Relaxed point defects in Pd3Zn (I4/mmm)

Each is one defect in a periodic cell, named by the atoms that it adds and removes. Nearby atoms may have rearranged, and its site needn't be the most stable one. Unless it was free, the lattice is the bulk crystal's, which may come from another functional.

One Zn vacancy (Pd48Zn15), relaxed in r2SCAN:
63
Lattice="0 7.8009 7.6434 7.8009 0 7.6434 15.6017 15.6017 15.2868" pbc="T T T"
Pd 1.954 1.954 3.822
Zn 3.9 3.9 3.822
Pd 3.9 3.9 7.643
Pd 7.801 3.9 7.643
Zn 5.854 5.854 7.64
Pd 3.9 7.801 7.643
Pd 5.853 3.898 9.553
Pd 9.748 3.898 9.553
Pd 3.898 5.853 9.553
Pd 7.801 5.851 9.558
Pd 5.851 7.801 9.558
Pd 9.75 7.801 9.558
Pd 3.898 9.748 9.553
Pd 7.801 9.75 9.558
Pd 9.754 5.848 11.465
Zn 7.801 7.801 11.465
Pd 5.848 9.754 11.465
Pd 9.754 9.754 11.465
Zn 11.701 11.701 11.465
Pd 7.801 5.851 13.373
Pd 11.704 5.853 13.377
Pd 5.851 7.801 13.373
Pd 9.75 7.801 13.373
Pd 11.704 9.748 13.377
Pd 7.801 9.75 13.373
Pd 5.853 11.704 13.377
Pd 9.748 11.704 13.377
Zn 9.747 9.747 15.29
Zn 13.655 9.747 15.284
Pd 11.701 11.701 15.287
Pd 15.602 11.701 15.287
Zn 9.747 13.655 15.284
Zn 13.655 13.655 15.29
Pd 11.701 15.602 15.287
Pd 15.602 15.602 15.293
Pd 13.654 11.704 17.196
Pd 17.549 11.704 17.196
Pd 11.704 13.654 17.196
Pd 15.602 13.666 17.216
Pd 13.666 15.602 17.216
Pd 17.538 15.602 17.216
Pd 11.704 17.549 17.196
Pd 15.602 17.538 17.216
Zn 15.602 11.715 19.108
Pd 13.647 13.647 19.108
Pd 17.556 13.647 19.108
Zn 11.715 15.602 19.108
Zn 19.488 15.602 19.108
Pd 13.647 17.556 19.108
Zn 15.602 19.488 19.108
Pd 15.602 13.666 21.001
Pd 19.499 13.654 21.021
Pd 13.666 15.602 21.001
Pd 17.538 15.602 21.001
Pd 15.602 17.538 21.001
Pd 19.499 17.549 21.021
Pd 13.654 19.499 21.021
Pd 17.549 19.499 21.021
Pd 15.602 15.602 22.924
Zn 17.548 17.548 22.927
Zn 21.456 17.548 22.933
Zn 17.548 21.456 22.933
Pd 21.45 21.45 26.752
